Relaxed surfaces of RbC8B (Ama2)

Miller indices refer to the conventional cell with roughly a = 11.2 Å, b = 22.6 Å, c = 4.4 Å. A slab's termination, or an adsorbate's site, needn't be the most stable one. Unless it was free, the lattice is the bulk crystal's, which may come from another functional.

A (100) slab (8 B, 64 C and 8 Rb atoms), relaxed in r2SCAN+rVV10:
80
Lattice="8.7161 0 0 -2.179 11.3069 0 0 0 27.2404" pbc="T T F"
Rb 6.939 0.902 8.143
Rb 4.102 5.266 8.168
C 0.711 1.214 10.749
C 3.638 1.233 10.716
C 5.065 1.215 10.748
B 1.461 2.52 10.738
C 2.961 2.504 10.732
C -0.746 11.301 10.717
C 0.711 11.301 10.7
C 8.003 1.236 10.817
B 5.819 2.519 10.769
C 7.32 2.506 10.787
C -0.719 3.773 10.761
C 0.706 3.825 10.757
C 3.635 3.767 10.782
C 5.065 3.824 10.764
C 1.428 5.047 10.773
C 2.884 5.004 10.815
C 5.794 5.047 10.777
C 7.25 5.007 10.757
C -0.746 6.246 10.784
C 0.707 6.287 10.793
C 5.069 6.288 10.836
C 1.455 7.523 10.824
C 5.818 7.524 10.84
C 7.245 7.469 10.822
B -0.718 8.775 10.807
C 0.782 8.789 10.808
C -1.468 10.08 10.784
C 1.459 10.061 10.762
C 2.886 10.079 10.805
C 5.821 10.06 10.821
C 3.61 11.3 10.788
C 5.07 11.3 10.822
C 3.609 6.246 10.859
C 2.884 7.469 10.854
B 3.639 8.775 10.857
C 5.14 8.79 10.86
Rb 2.128 5.987 13.631
Rb 6.486 5.987 13.61
Rb 0.091 10.727 13.571
Rb 4.449 10.727 13.669
C 3.645 1.236 16.424
C 7.242 5.004 16.426
C -0.749 6.246 16.382
C 0.711 6.288 16.405
C 5.065 6.287 16.448
C 1.46 7.524 16.401
C 2.887 7.469 16.419
C 5.813 7.523 16.417
C 7.242 7.469 16.386
B -0.719 8.775 16.384
C 0.782 8.79 16.38
B 3.64 8.775 16.433
C 5.14 8.789 16.433
C -1.472 10.079 16.435
C 1.463 10.06 16.42
C 0.712 11.3 16.419
C 0.707 1.215 16.492
C 5.069 1.214 16.491
C 7.996 1.233 16.525
B 1.461 2.519 16.472
C 2.962 2.506 16.454
B 5.819 2.52 16.502
C 7.319 2.504 16.509
C -0.724 3.767 16.458
C 0.707 3.824 16.477
C 3.639 3.773 16.48
C 5.064 3.825 16.484
C 1.436 5.047 16.463
C 2.891 5.007 16.484
C 5.786 5.047 16.468
C 3.612 6.246 16.457
C 2.89 10.08 16.457
C 5.817 10.061 16.478
C -0.748 11.3 16.452
C 3.612 11.301 16.523
C 5.069 11.301 16.54
Rb 2.581 0.902 19.098
Rb -0.257 5.266 19.073
